Relaxed structures: I41/amd TiO2(101) on I-42d CuAlS2(110)

4 cells of TiO2(101) on 2 of CuAlS2(110), with [010] along [1-10]; the film is strained by +2.0% and −1.4% in the plane and −0.1% along its normal. The learned potential PET-MAD placed the film on the substrate, for up to three pairs of terminations. DFT then relaxed up to 6 Å on each side of the interface, with the rest of the substrate held and the rest of the film rigid, and the same atoms of each slab alone.

The interface (20 Al, 20 Cu, 96 O, 40 S and 48 Ti atoms), relaxed in r2SCAN+rVV10:
224
Lattice="4.3384 6.0726 0 -8.5 6.0726 0 0 0 51.84" pbc="T T F"
S -7.418 5.329 6.663
S -0.998 5.329 6.663
S -3.199 2.352 7.036
S -5.279 8.424 7.036
Al -1.331 3.421 7.585
Cu -5.635 6.247 7.574
Cu 0.784 6.247 7.574
Al -3.411 9.493 7.585
Cu -1.886 5.835 8.684
Cu -3.966 11.908 8.684
S 0.036 2.184 8.845
S -2.045 8.257 8.845
Al 2.129 3.019 8.866
S -4.165 5.283 8.936
S 2.254 5.283 8.936
Al 0.048 9.092 8.866
Cu -1.04 3.022 10.691
Al -5.267 6.083 10.732
Al 1.153 6.083 10.732
S -5.289 8.342 10.731
S 1.13 8.342 10.731
Cu -3.121 9.095 10.691
S -7.402 5.323 10.76
S -0.983 5.323 10.76
Al 0 0 12.604
S 0.008 2.257 12.628
Cu -4.25 3.036 12.604
Cu 2.169 3.036 12.604
S -4.214 5.333 12.579
S 2.205 5.333 12.579
Al -2.081 6.073 12.604
S -2.073 8.33 12.628
S -1.033 5.293 14.445
S -3.114 11.366 14.445
S -3.173 2.297 14.494
Al -1.04 3.036 14.469
Cu -5.29 6.073 14.469
Cu 1.129 6.073 14.469
S -5.254 8.37 14.494
Al -3.121 9.109 14.469
Cu 0 0 16.335
S 0.036 2.297 16.311
Al -4.25 3.036 16.335
Al 2.169 3.036 16.335
Cu -2.081 6.073 16.335
S -2.045 8.37 16.311
S -4.242 5.293 16.36
S 2.177 5.293 16.36
Cu -1.04 3.036 18.201
S -7.423 5.333 18.226
S -1.004 5.333 18.226
Al -5.29 6.073 18.201
Al 1.129 6.073 18.201
S -5.283 8.33 18.176
S 1.136 8.33 18.176
Cu -3.121 9.109 18.201
S -4.224 5.303 20.03
Al 0.007 0.018 20.061
S 0.041 2.277 20.069
S 2.209 5.365 20.058
Al -2.095 6.056 20.071
S -2.092 8.315 20.106
Cu -6.301 9.145 20.077
Cu 0.067 9.081 20.066
Al -1.075 2.981 21.895
S -7.43 5.313 21.898
S -1.019 5.263 21.888
Cu -5.273 6.106 21.901
S -3.207 2.314 21.982
Cu 1.143 6.063 21.973
S -5.233 8.387 21.961
Al -3.083 9.144 21.965
Cu 3.95 5.666 23.61
S -0.217 1.922 23.689
Cu -1.863 6.424 23.652
Al -3.951 3.475 23.79
S 1.812 4.913 23.83
S -4.033 5.734 23.767
S -1.781 8.749 23.784
Al -6.531 8.751 23.793
O -3.033 3.09 25.268
O -5.99 7.926 25.265
O -0.797 6.147 25.355
O -3.853 10.846 25.358
Ti 0.685 5.28 26.044
Ti -4.656 6.671 26.042
Ti -1.464 2.231 26.123
Ti -2.583 9.744 26.123
O 0.015 3.501 26.189
O -5.422 4.867 26.218
O 2.159 6.561 26.228
O -3.27 7.943 26.212
O 0.097 1.138 26.755
O -3.15 5.571 26.792
O -0.946 8.581 26.82
O 2.293 4.143 26.858
Ti 3.704 5.418 26.903
Ti -1.672 6.824 26.913
Ti 1.544 2.411 26.965
Ti -3.919 3.811 26.97
O -5.565 7.267 27.644
O -2.287 2.851 27.659
O -0.132 5.851 27.704
O -3.353 10.328 27.714
O 1.254 2.535 28.851
O -4.11 3.995 28.853
O 3.463 5.619 28.86
O -1.953 7.031 28.861
Ti -2.589 2.974 29.619
Ti -0.434 6.018 29.584
Ti -5.77 7.508 29.584
Ti -3.615 10.56 29.609
O 0.997 7.299 29.744
O -4.363 8.791 29.742
O -1.179 4.254 29.756
O -6.519 5.756 29.759
O -1.064 1.887 30.295
O 1.118 4.911 30.28
O -4.238 6.414 30.277
O -2.064 9.454 30.289
Ti 0.354 3.151 30.445
Ti -4.981 4.669 30.445
Ti 2.523 6.187 30.445
Ti -2.812 7.705 30.445
O -3.493 3.593 31.186
O -1.323 6.629 31.186
O -6.658 8.147 31.186
O -4.489 11.183 31.186
O 0.089 3.355 32.356
O -5.245 4.873 32.356
O 2.258 6.391 32.356
O -3.076 7.909 32.356
Ti 1.576 2.279 33.094
Ti -3.759 3.797 33.094
Ti 3.745 5.315 33.094
Ti -1.59 6.833 33.094
O -2.344 5.079 33.258
O -7.679 6.597 33.258
O -0.175 8.115 33.258
O -5.51 9.633 33.258
O -2.22 2.698 33.799
O -0.051 5.734 33.799
O -5.386 7.252 33.799
O -3.216 10.289 33.799
Ti -0.807 3.981 33.96
Ti -6.142 5.499 33.96
Ti 1.362 7.017 33.96
Ti -3.973 8.535 33.96
O 0.681 2.904 34.701
O -4.654 4.422 34.701
O 2.85 5.94 34.701
O -2.485 7.459 34.701
O -1.072 4.184 35.871
O -6.407 5.703 35.871
O 1.097 7.221 35.871
O -4.238 8.739 35.871
Ti 0.415 3.108 36.608
Ti -4.92 4.627 36.608
Ti 2.584 6.145 36.608
Ti -2.751 7.663 36.608
O -0.34 1.354 36.773
O 1.829 4.391 36.773
O -3.506 5.909 36.773
O -1.336 8.945 36.773
O -3.381 3.527 37.313
O -1.212 6.564 37.313
O -6.547 8.082 37.313
O -4.378 11.118 37.313
Ti -1.968 4.81 37.474
Ti -7.303 6.328 37.474
Ti 0.201 7.846 37.474
Ti -5.134 9.365 37.474
O -0.48 3.734 38.215
O -5.815 5.252 38.215
O 1.689 6.77 38.215
O -3.646 8.288 38.215
O -2.233 5.014 39.385
O -7.568 6.532 39.385
O -0.064 8.05 39.385
O -5.399 9.569 39.385
Ti -0.747 3.938 40.123
Ti -6.081 5.456 40.123
Ti 1.423 6.974 40.123
Ti -3.912 8.492 40.123
O -1.501 2.184 40.287
O 0.668 5.22 40.287
O -4.667 6.738 40.287
O -2.497 9.774 40.287
O 0.795 2.839 40.785
O -4.539 4.357 40.785
O 2.965 5.875 40.785
O -2.37 7.393 40.785
Ti 0.066 1.066 40.931
Ti 2.235 4.102 40.931
Ti -3.1 5.62 40.931
Ti -0.93 8.656 40.931
O -1.672 4.598 41.736
O -7.007 6.116 41.736
O 0.497 7.634 41.736
O -4.838 9.152 41.736
O -0.325 1.343 42.831
O 1.845 4.38 42.831
O -3.49 5.898 42.831
O -1.321 8.934 42.831
O -2.717 3.053 43.793
Ti -1.983 4.819 43.777
O -0.548 6.089 43.793
Ti -7.318 6.337 43.777
O -5.883 7.607 43.793
Ti 0.186 7.855 43.777
Ti -5.149 9.373 43.777
O -3.713 10.643 43.793
Ti -1.103 1.897 44.333
Ti 1.066 4.934 44.333
Ti -4.268 6.452 44.333
Ti -2.099 9.488 44.333
O -0.457 3.729 44.574
O -5.791 5.248 44.574
O 1.713 6.766 44.574
O -3.622 8.284 44.574
O 0.212 0.961 45.188
O 2.381 3.997 45.188
O -2.954 5.516 45.188
O -0.785 8.552 45.188

The strained slab of I41/amd TiO2(101) alone (96 O and 48 Ti atoms), relaxed in r2SCAN+rVV10:
144
Lattice="4.3384 6.0726 0 -8.5 6.0726 0 0 0 33.6" pbc="T T F"
O -2.803 3.115 6.895
O -0.634 6.152 6.895
O -5.968 7.67 6.895
O -3.8 10.706 6.895
O 0.037 3.378 7.523
O -5.298 4.896 7.522
O 2.206 6.414 7.523
O -3.129 7.933 7.523
Ti -1.496 2.179 7.736
Ti 0.673 5.216 7.736
Ti -4.662 6.734 7.736
Ti -2.492 9.77 7.736
O 0.128 1.02 8.282
Ti 1.554 2.294 8.313
Ti -3.78 3.813 8.313
O 2.298 4.056 8.282
Ti 3.724 5.331 8.313
O -3.037 5.574 8.282
Ti -1.611 6.849 8.313
O -0.868 8.611 8.282
O -2.263 2.724 9.249
O -0.093 5.76 9.249
O -5.428 7.278 9.249
O -3.259 10.315 9.249
O 1.251 2.512 10.345
O -4.083 4.03 10.345
O 3.42 5.548 10.345
O -1.914 7.066 10.345
Ti -2.662 3.009 11.149
Ti -0.492 6.045 11.149
Ti -5.827 7.564 11.149
Ti -3.657 10.601 11.149
O -1.215 4.268 11.292
O -6.55 5.787 11.293
O 0.954 7.305 11.292
O -4.381 8.823 11.292
O -1.081 1.881 11.813
O 1.088 4.918 11.814
O -4.247 6.436 11.814
O -2.078 9.472 11.814
Ti 0.319 3.172 11.96
Ti -5.015 4.69 11.96
Ti 2.489 6.208 11.96
Ti -2.846 7.727 11.96
O -3.527 3.614 12.701
O -1.358 6.65 12.701
O -6.692 8.168 12.701
O -4.523 11.204 12.701
O 0.055 3.376 13.871
O -5.28 4.894 13.871
O 2.224 6.412 13.871
O -3.111 7.931 13.871
Ti 1.542 2.3 14.608
Ti -3.793 3.818 14.608
Ti 3.711 5.336 14.608
Ti -1.624 6.854 14.608
O -2.379 5.1 14.773
O -7.713 6.618 14.773
O -0.21 8.136 14.773
O -5.544 9.655 14.773
O -2.254 2.719 15.313
O -0.085 5.755 15.313
O -5.42 7.273 15.313
O -3.251 10.31 15.313
Ti -0.842 4.002 15.474
Ti -6.176 5.52 15.474
Ti 1.328 7.038 15.474
Ti -4.007 8.556 15.474
O 0.646 2.925 16.215
O -4.688 4.443 16.215
O 2.816 5.962 16.215
O -2.519 7.48 16.215
O -1.106 4.206 17.385
O -6.441 5.724 17.385
O 1.063 7.242 17.385
O -4.272 8.76 17.385
Ti 0.38 3.13 18.123
Ti -4.954 4.648 18.123
Ti 2.55 6.166 18.123
Ti -2.785 7.684 18.123
O -0.374 1.375 18.287
O 1.795 4.412 18.287
O -3.54 5.93 18.287
O -1.371 8.966 18.287
O -3.416 3.548 18.828
O -1.246 6.585 18.828
O -6.581 8.103 18.828
O -4.412 11.139 18.828
Ti -2.003 4.831 18.989
Ti -7.337 6.349 18.989
Ti 0.166 7.867 18.989
Ti -5.168 9.386 18.989
O -0.515 3.755 19.73
O -5.849 5.273 19.73
O 1.655 6.791 19.73
O -3.68 8.309 19.73
O -2.268 5.035 20.9
O -7.602 6.553 20.9
O -0.098 8.071 20.9
O -5.433 9.59 20.9
Ti -0.781 3.959 21.637
Ti -6.115 5.477 21.637
Ti 1.388 6.995 21.637
Ti -3.946 8.514 21.637
O -1.536 2.205 21.802
O 0.634 5.241 21.802
O -4.701 6.759 21.802
O -2.532 9.796 21.802
O 0.761 2.86 22.3
O -4.574 4.378 22.3
O 2.93 5.896 22.3
O -2.404 7.414 22.3
Ti 0.032 1.087 22.446
Ti 2.201 4.123 22.446
Ti -3.134 5.641 22.446
Ti -0.965 8.678 22.446
O -1.707 4.619 23.251
O -7.041 6.137 23.251
O 0.463 7.655 23.251
O -4.872 9.173 23.251
O -0.359 1.364 24.346
O 1.81 4.401 24.346
O -3.524 5.919 24.346
O -1.355 8.955 24.346
O -2.751 3.074 25.308
Ti -2.017 4.84 25.292
O -0.582 6.11 25.308
Ti -7.352 6.358 25.292
O -5.917 7.628 25.308
Ti 0.152 7.876 25.292
Ti -5.183 9.395 25.292
O -3.748 10.664 25.308
Ti -1.137 1.919 25.848
Ti 1.032 4.955 25.848
Ti -4.303 6.473 25.848
Ti -2.134 9.509 25.848
O -0.491 3.75 26.088
O -5.825 5.269 26.088
O 1.678 6.787 26.088
O -3.656 8.305 26.088
O 0.177 0.982 26.702
O 2.347 4.018 26.702
O -2.988 5.537 26.702
O -0.819 8.573 26.702
